Relaxed surfaces of Zr4AlN2 (Cmcm)

Miller indices refer to the conventional cell with roughly a = 3.4 Å, b = 11.4 Å, c = 11.7 Å. A slab's termination, or an adsorbate's site, needn't be the most stable one. Unless it was free, the lattice is the bulk crystal's, which may come from another functional.

A (110) slab (8 Al, 16 N and 32 Zr atoms), relaxed in r2SCAN:
56
Lattice="5.8721 0 0 0 11.6932 0 0 0 27.3909" pbc="T T F"
Zr 0.61 8.77 7.571
N 0.938 6.618 7.902
N 0.938 10.922 7.902
Zr 2.06 0.954 7.971
Zr 2.06 4.893 7.971
Al 3.78 8.77 8.239
Al 0.208 2.923 8.797
Zr 5 5.968 9.021
Zr 5 11.572 9.021
Zr 1.956 7.157 9.794
Zr 1.956 10.383 9.794
N 3.008 0.702 9.955
N 3.008 5.145 9.955
Zr 3.579 2.923 10.073
Zr 5.247 8.77 10.7
N 0.01 6.581 10.927
N 0.01 10.958 10.927
Zr 1.133 1.26 11.149
Zr 1.133 4.586 11.149
Al 2.779 8.77 11.894
Zr 3.921 0.032 12.091
Zr 3.921 5.814 12.091
Al 5.099 2.923 12.399
Zr 0.856 7.047 12.933
Zr 0.856 10.493 12.933
N 2.013 0.717 13.23
N 2.013 5.13 13.23
Zr 2.535 2.923 13.346
Zr 4.366 8.77 14.045
N 4.888 6.563 14.161
N 4.888 10.976 14.161
Zr 0.173 1.2 14.458
Zr 0.173 4.646 14.458
Al 1.803 8.77 14.992
Zr 2.98 5.879 15.3
Zr 2.98 11.661 15.3
Al 4.123 2.923 15.497
Zr 5.769 7.107 16.241
Zr 5.769 10.433 16.241
N 1.019 0.735 16.464
N 1.019 5.112 16.464
Zr 1.655 2.923 16.691
Zr 3.323 8.77 17.318
N 3.894 6.548 17.436
N 3.894 10.991 17.436
Zr 4.946 1.311 17.597
Zr 4.946 4.536 17.597
Zr 1.901 0.121 18.37
Zr 1.901 5.725 18.37
Al 0.822 8.77 18.594
Al 3.122 2.923 19.152
Zr 4.841 6.801 19.42
Zr 4.841 10.739 19.42
N 0.092 0.771 19.489
N 0.092 5.075 19.489
Zr 0.419 2.923 19.82

A (110) slab with AlZr2 beyond the crystal's formula (16 Al, 30 N and 62 Zr atoms), relaxed in r2SCAN:
108
Lattice="5.8721 0 0 0 23.3863 0 0 0 27.3909" pbc="T T F"
Zr 0.607 8.729 7.588
Zr 0.626 20.762 7.557
N 0.951 10.87 7.928
N 0.888 22.766 7.871
Zr 2.073 1.073 8.002
Zr 2.081 4.881 8.022
N 0.94 6.6 7.95
Zr 2.07 12.572 7.985
Al 3.691 20.443 8.177
Al 3.78 8.736 8.253
Al 0.222 14.539 8.829
Al 0.19 2.971 8.861
Zr 4.988 11.557 9.039
Zr 5 5.956 9.065
Zr 4.827 17.603 9.082
Zr 4.981 23.35 9.051
Zr 1.908 18.757 9.669
Zr 1.951 7.154 9.834
Zr 1.953 10.341 9.826
Zr 1.95 22.171 9.786
N 3.001 0.765 9.99
N 3.006 5.156 10.015
N 2.999 12.358 9.97
Zr 3.567 14.614 10.048
N 3.061 16.866 10.032
Zr 3.583 2.953 10.136
Zr 5.292 20.468 10.584
Zr 5.238 8.757 10.727
N 5.847 18.252 10.849
N 0.012 10.945 10.938
N 0.004 22.692 10.927
N 0.01 6.579 10.969
Zr 1.135 12.935 11.143
Zr 1.154 16.274 11.059
Zr 1.139 1.299 11.208
Zr 1.138 4.593 11.222
Al 2.785 20.416 11.761
Al 2.782 8.756 11.943
Zr 3.938 0.036 12.098
Zr 3.919 5.814 12.135
Zr 3.921 11.709 12.099
Zr 3.927 17.54 12.097
Al 5.115 14.612 12.372
Al 5.09 2.946 12.461
Zr 0.864 18.739 12.834
Zr 0.876 22.183 12.904
Zr 0.837 7.038 12.978
Zr 0.853 10.484 12.953
N 2.02 12.407 13.223
N 2.011 16.823 13.181
N 2.011 0.722 13.261
N 2.004 5.13 13.282
Zr 2.535 14.623 13.293
Zr 2.542 2.93 13.437
Zr 4.359 20.457 13.954
Zr 4.366 8.763 14.098
N 4.897 18.256 14.109
N 4.891 22.664 14.13
N 4.891 6.564 14.21
N 4.882 10.979 14.167
Zr 0.176 12.902 14.438
Zr 0.192 16.348 14.413
Zr 0.153 1.203 14.487
Zr 0.165 4.648 14.557
Al 1.811 20.441 14.93
Al 1.787 8.774 15.019
Zr 2.975 5.846 15.294
Zr 2.98 11.677 15.292
Zr 2.983 17.572 15.256
Zr 2.964 23.35 15.293
Al 4.119 14.63 15.447
Al 4.116 2.97 15.63
Zr 5.766 10.451 16.248
Zr 5.764 18.793 16.169
Zr 5.762 22.088 16.183
Zr 5.747 7.112 16.332
N 1.019 16.807 16.421
N 1.025 0.694 16.464
N 1.055 5.135 16.542
N 1.018 12.442 16.453
Zr 1.664 14.629 16.664
Zr 1.61 2.919 16.807
Zr 3.334 8.772 17.343
Zr 3.318 20.434 17.255
N 3.841 6.52 17.359
N 3.902 11.028 17.421
N 3.895 18.23 17.376
N 3.901 22.622 17.401
Zr 4.952 1.216 17.605
Zr 4.948 13.046 17.565
Zr 4.951 16.232 17.557
Zr 4.993 4.629 17.722
Zr 1.92 0.036 18.34
Zr 2.075 5.783 18.309
Zr 1.902 17.431 18.326
Zr 1.914 11.829 18.352
Al 0.84 20.416 18.53
Al 0.808 8.848 18.561
Al 3.122 14.651 19.138
Al 3.21 2.943 19.214
Zr 4.831 10.815 19.406
N 0.09 16.786 19.441
Zr 4.82 18.505 19.369
Zr 4.829 22.313 19.389
N 0.141 0.62 19.52
N 0.079 12.516 19.463
Zr 0.403 2.625 19.833
Zr 0.422 14.657 19.803

A (110) slab with Al2Zr2 beyond the crystal's formula (8 Al, 12 N and 26 Zr atoms), relaxed in r2SCAN:
46
Lattice="5.8721 0 0 0 11.6932 0 0 0 25.3989" pbc="T T F"
Al 3.878 8.77 7.427
Al 0.15 2.923 8.037
Zr 4.786 0.01 8.204
Zr 4.786 5.836 8.204
Zr 1.911 7.061 8.669
Zr 1.911 10.479 8.669
N 3.04 0.672 9.114
Zr 3.484 2.923 9.145
N 3.04 5.175 9.114
Zr 5.34 8.77 9.753
N 5.852 6.551 9.899
N 5.852 10.989 9.899
Zr 1.15 1.239 10.161
Zr 1.15 4.607 10.161
Al 2.754 8.77 10.683
Zr 3.924 5.86 11.166
Zr 3.924 11.679 11.166
Al 5.124 2.923 11.408
Zr 0.877 7.05 11.904
Zr 0.877 10.489 11.904
N 2.012 0.722 12.241
N 2.012 5.124 12.241
Zr 2.576 2.923 12.407
Zr 4.325 8.77 12.992
N 4.889 6.569 13.158
N 4.889 10.971 13.158
Zr 0.153 1.204 13.495
Zr 0.153 4.643 13.495
Al 1.777 8.77 13.991
Zr 2.977 0.014 14.233
Zr 2.977 5.833 14.233
Al 4.148 2.923 14.716
Zr 5.752 7.086 15.238
Zr 5.752 10.454 15.238
N 1.049 0.705 15.499
N 1.049 5.142 15.499
Zr 1.561 2.923 15.646
N 3.862 6.519 16.285
Zr 3.418 8.77 16.254
N 3.862 11.021 16.285
Zr 4.991 1.214 16.73
Zr 4.991 4.632 16.73
Zr 2.116 5.857 17.194
Zr 2.116 11.683 17.194
Al 0.879 8.77 17.362
Al 3.023 2.923 17.972

A (110) slab with AlZr2 beyond the crystal's formula (8 Al, 14 N and 30 Zr atoms), relaxed in r2SCAN:
52
Lattice="5.8721 0 0 0 11.6932 0 0 0 27.3909" pbc="T T F"
Zr 0.599 8.999 7.589
N 0.89 11.005 7.894
Zr 2.067 0.987 8.009
Al 3.681 8.713 8.197
Al 0.219 2.912 8.893
Zr 4.826 5.906 9.128
Zr 4.963 11.635 9.065
Zr 1.901 7.055 9.712
Zr 1.941 10.433 9.813
N 2.989 0.729 9.998
Zr 3.565 2.95 10.098
N 3.06 5.184 10.091
Zr 5.281 8.759 10.611
N 5.849 6.553 10.901
N 0.001 10.98 10.939
Zr 1.161 4.588 11.144
Zr 1.141 1.278 11.192
Al 2.787 8.712 11.809
Zr 3.935 0.018 12.104
Zr 3.93 5.844 12.143
Al 5.104 2.941 12.424
Zr 0.851 7.043 12.884
Zr 0.875 10.483 12.926
N 2.002 5.13 13.234
N 2.017 0.719 13.255
Zr 2.544 2.93 13.384
Zr 4.358 8.763 14.007
N 4.885 10.974 14.136
N 4.899 6.563 14.157
Zr 0.154 1.21 14.465
Zr 0.178 4.65 14.507
Al 1.798 8.752 14.967
Zr 2.972 5.849 15.248
Zr 2.967 11.675 15.287
Al 4.115 2.981 15.581
Zr 5.74 7.105 16.247
Zr 5.761 10.415 16.199
N 1.028 0.713 16.452
N 1.053 5.14 16.49
Zr 1.62 2.934 16.78
N 3.842 6.509 17.3
Zr 3.336 8.744 17.293
N 3.912 10.964 17.393
Zr 4.961 1.26 17.578
Zr 5 4.638 17.679
Zr 1.938 0.058 18.326
Zr 2.075 5.788 18.263
Al 0.811 8.782 18.498
Al 3.221 2.98 19.194
Zr 4.835 10.706 19.382
N 0.14 0.688 19.497
Zr 0.431 2.694 19.802

A (110) slab with AlZr4 beyond the crystal's formula (16 Al, 30 N and 64 Zr atoms), relaxed in r2SCAN:
110
Lattice="5.8721 0 0 0 23.3863 0 0 0 27.3909" pbc="T T F"
Zr 0.67 20.247 7.548
Zr 0.613 8.741 7.58
N 0.897 18.219 7.831
N 0.938 6.602 7.934
N 0.942 10.895 7.912
Zr 2.067 4.859 8.023
Zr 2.067 12.622 7.973
Zr 2.066 16.515 7.961
Zr 2.159 1.177 8.093
Al 3.747 20.551 8.161
Al 3.782 8.752 8.258
Al 0.13 2.972 8.789
Al 0.201 14.577 8.796
Zr 5.005 5.965 9.049
Zr 5.003 11.552 9.023
Zr 4.993 17.617 9.008
Zr 4.927 23.374 9.084
Zr 1.947 22.144 9.702
Zr 1.952 7.15 9.82
Zr 1.953 10.362 9.805
Zr 1.974 18.804 9.754
N 3.021 16.8 9.945
N 3.005 5.15 10.004
N 3.008 12.372 9.954
N 3.033 0.735 10.051
Zr 3.583 14.591 10.075
Zr 3.593 2.955 10.153
Zr 5.294 20.478 10.593
Zr 5.243 8.758 10.725
N 0.01 10.944 10.931
N 0.019 18.263 10.892
N 0.002 22.679 10.902
N 0.009 6.575 10.959
Zr 1.132 12.938 11.147
Zr 1.14 16.262 11.134
Zr 1.121 1.27 11.151
Zr 1.123 4.586 11.193
Al 2.786 20.51 11.791
Al 2.775 8.76 11.916
Zr 3.907 0.038 12.094
Zr 3.915 5.813 12.134
Zr 3.921 11.716 12.093
Zr 3.935 17.511 12.05
Al 5.104 14.609 12.39
Al 5.099 2.931 12.458
Zr 0.854 10.489 12.94
Zr 0.876 18.751 12.88
Zr 0.848 22.189 12.903
Zr 0.85 7.039 12.968
N 2.007 0.72 13.24
N 2.014 12.408 13.228
N 2.02 16.825 13.2
N 2.001 5.124 13.277
Zr 2.539 14.612 13.33
Zr 2.535 2.922 13.405
Zr 4.366 20.464 13.986
Zr 4.363 8.774 14.061
N 4.9 18.262 14.114
N 4.882 6.561 14.191
N 4.887 10.979 14.163
N 4.894 22.666 14.151
Zr 0.179 16.347 14.423
Zr 0.181 1.197 14.488
Zr 0.154 4.635 14.511
Zr 0.175 12.897 14.451
Al 1.803 20.456 14.933
Al 1.797 8.777 15.001
Zr 2.967 5.876 15.341
Zr 2.98 11.67 15.298
Zr 2.987 17.574 15.257
Zr 2.994 23.348 15.297
Al 4.126 14.626 15.475
Al 4.115 2.876 15.6
Zr 5.77 10.448 16.244
Zr 5.779 18.8 16.198
Zr 5.781 22.116 16.24
Zr 5.762 7.124 16.256
N 1.021 16.811 16.432
N 1.028 0.707 16.489
N 1.01 5.123 16.498
N 1.02 12.443 16.46
Zr 1.659 14.629 16.666
Zr 1.607 2.908 16.798
Zr 3.308 20.431 17.238
Zr 3.318 8.795 17.316
N 3.868 22.652 17.34
N 3.881 6.587 17.446
N 3.894 11.015 17.437
N 3.896 18.236 17.387
Zr 4.928 4.582 17.637
Zr 4.949 13.025 17.586
Zr 4.95 16.236 17.571
Zr 4.955 1.242 17.689
Zr 1.975 0.012 18.307
Zr 1.896 17.421 18.342
Zr 1.908 5.769 18.383
Zr 1.899 11.834 18.368
Al 0.829 8.809 18.594
Al 0.899 20.414 18.602
Al 3.119 14.634 19.133
Al 3.154 2.835 19.229
Zr 4.742 22.209 19.298
Zr 4.835 6.872 19.43
Zr 4.834 10.764 19.418
Zr 4.834 18.528 19.368
N 0.087 12.492 19.479
N 0.091 16.784 19.457
N 0.133 5.167 19.56
Zr 0.359 3.139 19.843
Zr 0.416 14.646 19.811

A (110) slab with AlZr4 beyond the crystal's formula (16 Al, 30 N and 64 Zr atoms), relaxed in r2SCAN:
110
Lattice="11.6932 0 0 0 11.7442 0 0 0 27.3909" pbc="T T F"
Zr 8.763 5.262 7.563
Zr 8.512 11.073 7.56
N 6.614 4.931 7.901
N 10.902 4.948 7.892
N 6.498 10.852 7.86
Zr 0.935 3.829 7.954
Zr 4.892 3.814 7.969
Zr 4.78 9.659 8.025
Zr 1.2 9.536 8.102
Al 8.811 2.078 8.185
Al 8.795 8.007 8.231
Al 2.917 5.657 8.788
Al 2.936 11.626 8.799
Zr 5.92 0.881 9.037
Zr 5.961 6.736 9.027
Zr 11.557 6.746 9.028
Zr 11.669 0.967 9.081
Zr 10.449 9.8 9.703
Zr 7.166 3.912 9.788
Zr 10.372 3.919 9.786
Zr 7.091 9.78 9.787
N 0.692 2.863 9.979
N 5.15 2.883 9.962
N 0.732 8.703 10.031
N 5.111 8.702 9.99
Zr 2.928 2.334 10.077
Zr 2.931 8.096 10.156
Zr 8.782 0.583 10.62
Zr 8.764 6.491 10.695
N 10.982 0 10.895
N 6.583 5.85 10.927
N 10.951 5.862 10.93
N 6.557 11.737 10.925
Zr 1.253 4.742 11.144
Zr 1.264 10.624 11.145
Zr 4.586 4.749 11.159
Zr 4.563 10.602 11.172
Al 8.812 9.001 11.816
Al 8.77 3.056 11.88
Zr 5.818 1.95 12.088
Zr 0.033 1.964 12.097
Zr 0.028 7.828 12.093
Zr 5.811 7.813 12.1
Al 2.925 0.798 12.395
Al 2.92 6.614 12.461
Zr 7.055 5.005 12.935
Zr 10.482 5.012 12.935
Zr 7.041 10.883 12.91
Zr 10.508 10.901 12.903
N 0.71 3.862 13.238
N 5.134 3.866 13.237
N 0.724 9.731 13.23
N 5.122 9.73 13.241
Zr 2.922 3.357 13.354
Zr 2.918 9.187 13.391
Zr 8.771 1.485 14.037
Zr 8.775 7.4 14
N 6.559 0.977 14.154
N 10.983 0.981 14.153
N 6.571 6.857 14.15
N 10.969 6.856 14.161
Zr 1.186 5.686 14.487
Zr 4.652 5.704 14.481
Zr 1.211 11.575 14.456
Zr 4.639 11.582 14.456
Al 8.774 9.973 14.93
Al 8.768 4.045 14.996
Zr 5.875 2.893 15.303
Zr 11.66 2.878 15.294
Zr 5.882 8.774 15.291
Zr 11.665 8.759 15.298
Al 2.923 1.786 15.51
Al 2.881 7.586 15.575
Zr 7.107 0.094 16.232
Zr 10.44 0.101 16.247
Zr 7.13 5.985 16.218
Zr 10.429 5.963 16.246
N 0.711 4.843 16.496
N 5.136 4.85 16.466
N 0.742 10.725 16.461
N 5.11 10.737 16.464
Zr 2.93 10.096 16.696
Zr 2.911 4.26 16.771
Zr 8.763 8.491 17.235
Zr 8.765 2.509 17.314
N 6.543 1.959 17.429
N 11.001 1.98 17.412
N 6.583 7.885 17.401
N 10.961 7.884 17.36
Zr 1.321 0.924 17.605
Zr 4.527 0.931 17.603
Zr 4.602 6.807 17.603
Zr 1.244 6.787 17.688
Zr 0.024 3.875 18.309
Zr 5.773 3.962 18.353
Zr 0.136 9.841 18.363
Zr 5.732 9.851 18.364
Al 8.757 4.961 18.592
Al 8.777 10.93 18.603
Al 2.883 2.765 19.206
Al 2.899 8.58 19.16
Zr 10.493 7.05 19.289
Zr 6.801 1.029 19.422
Zr 10.758 1.013 19.437
Zr 6.914 6.928 19.366
N 5.195 5.735 19.531
N 0.791 11.639 19.499
N 5.079 11.656 19.49
Zr 3.181 5.514 19.831
Zr 2.93 11.325 19.828

A (110) slab with Al2Zr2 beyond the crystal's formula (16 Al, 28 N and 58 Zr atoms), relaxed in r2SCAN:
102
Lattice="11.6932 0 0 0 11.7442 0 0 0 27.3909" pbc="T T F"
Zr 8.77 5.31 7.583
N 6.621 5.01 7.916
N 10.919 5.01 7.916
Zr 0.954 3.89 7.984
Zr 4.892 3.89 7.984
Al 8.77 1.955 8.346
Al 8.77 8 8.38
Al 2.923 5.68 8.877
Al 2.923 11.581 8.987
Zr 5.955 6.769 9.108
Zr 11.585 6.769 9.108
Zr 0.003 1.076 9.155
Zr 5.844 1.076 9.155
Zr 6.986 9.802 9.667
Zr 10.554 9.802 9.667
Zr 7.181 3.912 9.767
Zr 10.358 3.912 9.767
N 0.703 2.904 10.008
N 5.144 2.904 10.008
Zr 2.923 2.365 10.095
Zr 2.923 8.202 10.11
N 0.677 8.671 10.076
N 5.17 8.671 10.076
Zr 8.77 0.566 10.703
Zr 8.77 6.417 10.756
N 6.546 0.002 10.859
N 10.994 0.002 10.859
N 6.583 5.859 10.961
N 10.956 5.859 10.961
Zr 1.269 10.585 11.132
Zr 4.578 10.585 11.132
Zr 1.237 4.745 11.176
Zr 4.609 4.745 11.176
Al 8.77 9.016 11.668
Al 8.77 3.068 11.87
Zr 0.019 1.959 12.121
Zr 5.828 1.959 12.121
Zr 0.01 7.82 12.142
Zr 5.837 7.82 12.142
Al 2.923 0.786 12.37
Al 2.923 6.619 12.433
Zr 7.046 10.869 12.876
Zr 10.494 10.869 12.876
Zr 7.054 5.003 12.966
Zr 10.486 5.003 12.966
N 0.729 9.72 13.227
N 5.117 9.72 13.227
N 0.706 3.871 13.257
N 5.141 3.871 13.257
Zr 2.923 3.355 13.358
Zr 2.923 9.156 13.403
Zr 8.77 1.488 14.033
Zr 8.77 7.431 13.988
N 6.552 0.972 14.134
N 10.987 0.972 14.134
N 6.576 6.866 14.164
N 10.964 6.866 14.164
Zr 1.207 11.584 14.425
Zr 4.639 11.584 14.425
Zr 1.199 5.718 14.514
Zr 4.647 5.718 14.514
Al 8.77 4.057 15.021
Al 8.77 9.968 14.958
Zr 5.857 8.767 15.249
Zr 11.683 8.767 15.249
Zr 5.865 2.883 15.27
Zr 11.675 2.883 15.27
Al 2.923 1.775 15.521
Al 2.923 7.571 15.723
Zr 7.084 0.097 16.215
Zr 10.456 0.097 16.215
Zr 7.115 6.002 16.259
Zr 10.425 6.002 16.259
N 0.737 10.728 16.43
N 5.11 10.728 16.43
N 0.699 4.841 16.532
N 5.147 4.841 16.532
Zr 2.923 10.17 16.635
Zr 2.923 4.277 16.688
Zr 8.77 2.478 17.296
N 6.523 7.916 17.315
N 11.016 7.916 17.315
Zr 8.77 8.385 17.281
N 6.55 1.939 17.383
N 10.99 1.939 17.383
Zr 1.335 0.931 17.624
Zr 4.512 0.931 17.624
Zr 1.139 6.785 17.724
Zr 4.707 6.785 17.724
Zr 5.849 3.767 18.236
Zr 11.69 3.767 18.236
Zr 0.108 9.818 18.283
Zr 5.738 9.818 18.283
Al 8.77 5.006 18.404
Al 8.77 10.907 18.514
Al 2.923 2.888 19.045
Al 2.923 8.587 19.01
Zr 6.801 0.953 19.407
Zr 10.739 0.953 19.407
N 0.775 11.577 19.475
N 5.072 11.577 19.475
Zr 2.923 11.277 19.808

A (110) slab with AlZr4 beyond the crystal's formula (8 Al, 14 N and 32 Zr atoms), relaxed in r2SCAN:
54
Lattice="5.8721 0 0 0 11.6932 0 0 0 27.3909" pbc="T T F"
Zr 0.671 8.52 7.557
N 0.893 6.504 7.857
Zr 2.073 4.786 8.016
Zr 2.156 1.149 8.091
Al 3.749 8.84 8.175
Al 0.124 2.93 8.797
Zr 4.994 5.918 9.039
Zr 4.926 11.663 9.085
Zr 1.945 10.432 9.707
Zr 1.968 7.102 9.778
N 3.019 5.112 9.994
N 3.03 0.715 10.051
Zr 3.595 2.929 10.157
Zr 5.29 8.774 10.615
N 0.016 6.563 10.925
N 0 10.972 10.904
Zr 1.12 1.254 11.151
Zr 1.131 4.57 11.178
Al 2.78 8.808 11.81
Zr 3.908 0.027 12.098
Zr 3.928 5.816 12.093
Al 5.105 2.923 12.449
Zr 0.868 7.051 12.914
Zr 0.846 10.493 12.91
N 2.009 0.718 13.238
N 2.008 5.127 13.247
Zr 2.54 2.919 13.391
Zr 4.361 8.774 14
N 4.893 6.566 14.144
N 4.892 10.975 14.153
Zr 0.183 1.2 14.481
Zr 0.162 4.643 14.477
Al 1.797 8.77 14.942
Zr 2.973 5.877 15.298
Zr 2.994 11.666 15.293
Al 4.121 2.885 15.581
Zr 5.77 7.123 16.212
Zr 5.782 10.439 16.24
N 1.029 0.721 16.487
N 1.013 5.13 16.466
Zr 1.611 2.919 16.776
Zr 3.306 8.765 17.234
N 3.871 10.978 17.34
N 3.882 6.581 17.396
Zr 4.934 4.591 17.613
Zr 4.956 1.261 17.684
Zr 1.976 0.03 18.306
Zr 1.907 5.775 18.352
Al 0.906 8.763 18.594
Al 3.153 2.853 19.215
Zr 4.746 10.544 19.3
Zr 4.828 6.907 19.375
N 0.136 5.189 19.534
Zr 0.358 3.173 19.834

A (110) slab with Al2Zr4 beyond the crystal's formula (8 Al, 12 N and 28 Zr atoms), relaxed in r2SCAN:
48
Lattice="5.8721 0 0 0 11.6932 0 0 0 27.3909" pbc="T T F"
Zr 0.489 8.77 7.715
Al 3.562 8.77 8.215
Al 0.174 2.923 9.041
Zr 4.839 5.905 9.142
Zr 4.839 11.634 9.142
Zr 1.867 6.999 9.708
Zr 1.867 10.541 9.708
N 3.071 0.689 10.107
Zr 3.527 2.923 10.127
N 3.071 5.157 10.107
Zr 5.31 8.77 10.583
N 5.834 6.532 10.937
N 5.834 11.008 10.937
Zr 1.17 1.272 11.178
Zr 1.17 4.575 11.178
Al 2.773 8.77 11.717
Zr 3.933 5.857 12.145
Zr 3.933 11.683 12.145
Al 5.123 2.923 12.425
Zr 0.867 7.056 12.888
Zr 0.867 10.484 12.888
N 2.005 0.718 13.256
N 2.005 5.129 13.256
Zr 2.575 2.923 13.404
Zr 4.326 8.77 13.987
N 4.896 6.565 14.135
N 4.896 10.975 14.135
Zr 0.162 1.209 14.503
Zr 0.162 4.638 14.503
Al 1.779 8.77 14.966
Zr 2.969 0.01 15.246
Zr 2.969 5.836 15.246
Al 4.128 2.923 15.674
Zr 5.732 7.119 16.213
Zr 5.732 10.421 16.213
N 1.068 0.685 16.454
N 1.068 5.161 16.454
Zr 1.592 2.923 16.808
N 3.83 6.536 17.284
Zr 3.374 8.77 17.264
N 3.83 11.004 17.284
Zr 5.034 1.152 17.682
Zr 5.034 4.695 17.682
Zr 2.063 0.059 18.249
Zr 2.063 5.788 18.249
Al 0.855 8.77 18.35
Al 3.339 2.923 19.176
Zr 0.54 2.923 19.676

A (110) slab with Al4Zr8 beyond the crystal's formula (16 Al, 24 N and 56 Zr atoms), relaxed in r2SCAN:
96
Lattice="5.8721 0 0 0 23.3863 0 0 0 26.3811" pbc="T T F"
Zr 2.234 1.459 7.599
Zr 2.226 4.413 7.618
Al 3.888 8.793 7.918
Al 3.87 20.439 7.908
Al 5.684 2.928 8.024
Al 0.155 14.597 8.514
Zr 4.863 0.02 8.634
Zr 4.871 5.837 8.66
Zr 4.796 11.703 8.693
Zr 4.789 17.513 8.675
Zr 1.924 7.033 9.115
Zr 1.908 10.49 9.146
Zr 1.905 18.73 9.13
Zr 1.92 22.214 9.099
N 3.007 0.761 9.578
N 3.011 5.098 9.6
N 3.047 12.358 9.608
Zr 3.49 14.605 9.623
N 3.043 16.858 9.59
Zr 3.662 2.929 9.829
Zr 5.352 8.764 10.24
Zr 5.344 20.468 10.23
N 0.004 6.556 10.416
N 5.853 10.983 10.396
N 5.843 18.236 10.359
N 5.867 22.687 10.376
Zr 1.101 1.296 10.64
Zr 1.156 16.281 10.63
Zr 1.109 4.575 10.675
Zr 1.155 12.928 10.653
Al 2.732 20.47 11.13
Al 2.753 8.765 11.152
Zr 3.9 0.017 11.612
Zr 3.91 5.839 11.629
Zr 3.92 17.546 11.646
Zr 3.926 11.677 11.658
Al 5.123 14.608 11.886
Al 5.14 2.93 12.07
Zr 0.88 18.711 12.349
Zr 0.866 7.06 12.42
Zr 0.882 10.48 12.399
Zr 0.865 22.217 12.369
N 1.999 0.724 12.737
N 1.991 5.13 12.745
N 2.011 12.416 12.735
N 2.019 16.814 12.729
Zr 2.587 14.618 12.903
Zr 2.535 2.918 12.954
Zr 4.366 20.468 13.428
Zr 4.314 8.768 13.478
N 4.89 10.97 13.646
N 4.911 18.257 13.636
N 4.903 22.662 13.644
N 4.882 6.573 13.653
Zr 0.164 1.169 14.012
Zr 0.149 4.675 14.032
Zr 0.148 12.906 13.982
Zr 0.164 16.327 13.962
Al 1.761 20.457 14.311
Al 1.778 8.778 14.495
Zr 2.982 5.84 14.736
Zr 2.975 11.71 14.723
Zr 2.991 17.547 14.752
Zr 3.002 23.369 14.769
Al 4.149 14.621 15.229
Al 4.169 2.917 15.251
Zr 5.746 10.459 15.728
Zr 5.793 18.811 15.706
Zr 5.8 22.09 15.741
Zr 5.746 7.105 15.751
N 1.034 0.699 16.005
N 1.058 5.15 16.022
N 1.049 12.403 15.985
N 1.026 16.83 15.965
Zr 1.549 14.622 16.141
Zr 1.558 2.918 16.151
Zr 3.24 20.457 16.552
N 3.859 6.529 16.791
Zr 3.411 8.781 16.758
N 3.854 11.028 16.773
N 3.891 18.288 16.781
N 3.895 22.625 16.803
Zr 4.993 12.897 17.235
Zr 4.981 1.172 17.282
Zr 4.996 4.656 17.251
Zr 4.977 16.354 17.266
Zr 2.113 5.873 17.706
Zr 2.105 11.684 17.688
Zr 2.03 17.549 17.721
Zr 2.038 23.367 17.747
Al 0.875 8.789 17.867
Al 1.217 20.458 18.358
Al 3.031 2.947 18.473
Al 3.013 14.594 18.463
Zr 4.675 18.974 18.763
Zr 4.668 21.927 18.782

A (110) slab with Al2Zr8 beyond the crystal's formula (16 Al, 28 N and 64 Zr atoms), relaxed in r2SCAN:
108
Lattice="5.8721 0 0 0 23.3863 0 0 0 27.3909" pbc="T T F"
Zr 0.624 8.747 7.576
Zr 0.592 20.485 7.666
N 0.946 6.607 7.935
N 0.948 10.899 7.917
Zr 2.074 4.858 8.023
Zr 2.065 12.65 7.989
Zr 2.17 1.189 8.094
Zr 2.148 16.372 8.064
Al 3.668 20.49 8.128
Al 3.795 8.75 8.253
Al 0.132 14.557 8.735
Al 0.133 2.97 8.779
Zr 5.015 5.964 9.049
Zr 5.011 11.549 9.023
Zr 4.939 17.617 9.035
Zr 4.948 23.334 9.067
Zr 1.936 18.803 9.717
Zr 1.94 22.149 9.733
Zr 1.964 7.153 9.817
Zr 1.963 10.361 9.803
N 3.044 0.745 10.04
N 3.016 5.151 10.006
N 3.008 12.372 9.965
N 3.036 16.809 9.996
Zr 3.592 14.577 10.113
Zr 3.605 2.961 10.153
Zr 5.307 20.475 10.554
Zr 5.248 8.757 10.726
N 0.015 10.943 10.929
N 5.87 18.255 10.896
N 0.004 22.693 10.924
N 0.017 6.574 10.954
Zr 1.118 12.943 11.141
Zr 1.115 16.273 11.102
Zr 1.131 1.28 11.158
Zr 1.132 4.582 11.193
Al 2.788 20.472 11.77
Al 2.779 8.759 11.923
Zr 3.913 17.51 12.045
Zr 3.917 0.041 12.084
Zr 3.918 5.808 12.133
Zr 3.916 11.72 12.097
Al 5.107 14.607 12.414
Al 5.101 2.934 12.46
Zr 0.855 10.492 12.938
Zr 0.859 18.753 12.871
Zr 0.856 22.189 12.902
Zr 0.852 7.029 12.966
N 2.007 0.721 13.245
N 2.008 12.408 13.226
N 2.004 16.831 13.196
N 2.01 5.12 13.276
Zr 2.522 14.619 13.32
Zr 2.544 2.921 13.418
Zr 4.358 20.465 13.973
Zr 4.379 8.767 14.07
N 4.892 18.266 14.115
N 4.895 22.666 14.145
N 4.897 6.556 14.195
N 4.893 10.978 14.165
Zr 0.177 16.357 14.425
Zr 0.173 1.197 14.489
Zr 0.17 4.633 14.52
Zr 0.174 12.894 14.453
Al 1.8 20.452 14.931
Al 1.794 8.779 14.977
Zr 2.989 5.877 15.346
Zr 2.985 11.666 15.294
Zr 2.983 17.578 15.258
Zr 2.985 23.345 15.307
Al 4.122 14.627 15.468
Al 4.113 2.914 15.621
Zr 5.783 10.444 16.25
Zr 5.77 18.804 16.198
Zr 5.77 22.107 16.233
Zr 5.787 7.113 16.288
N 1.012 16.813 16.437
N 1.025 0.694 16.467
N 1.031 5.132 16.495
N 1.014 12.444 16.462
Zr 1.654 14.629 16.665
Zr 1.594 2.912 16.837
Zr 3.296 20.425 17.237
Zr 3.309 8.81 17.278
N 3.865 6.577 17.395
N 3.894 11.014 17.425
N 3.886 18.235 17.385
N 3.857 22.641 17.351
Zr 4.938 13.026 17.588
Zr 4.938 16.233 17.574
Zr 4.962 1.237 17.657
Zr 4.966 4.583 17.674
Zr 1.954 0.053 18.323
Zr 1.887 17.422 18.342
Zr 1.962 5.77 18.356
Zr 1.89 11.838 18.368
Al 0.896 20.416 18.612
Al 0.897 8.83 18.656
Al 3.107 14.636 19.138
Al 3.234 2.897 19.263
Zr 4.754 7.014 19.327
Zr 4.732 22.198 19.297
Zr 4.837 10.736 19.402
Zr 4.828 18.528 19.368
N 0.081 12.488 19.474
N 0.083 16.779 19.456
Zr 0.437 2.901 19.725
Zr 0.405 14.639 19.815
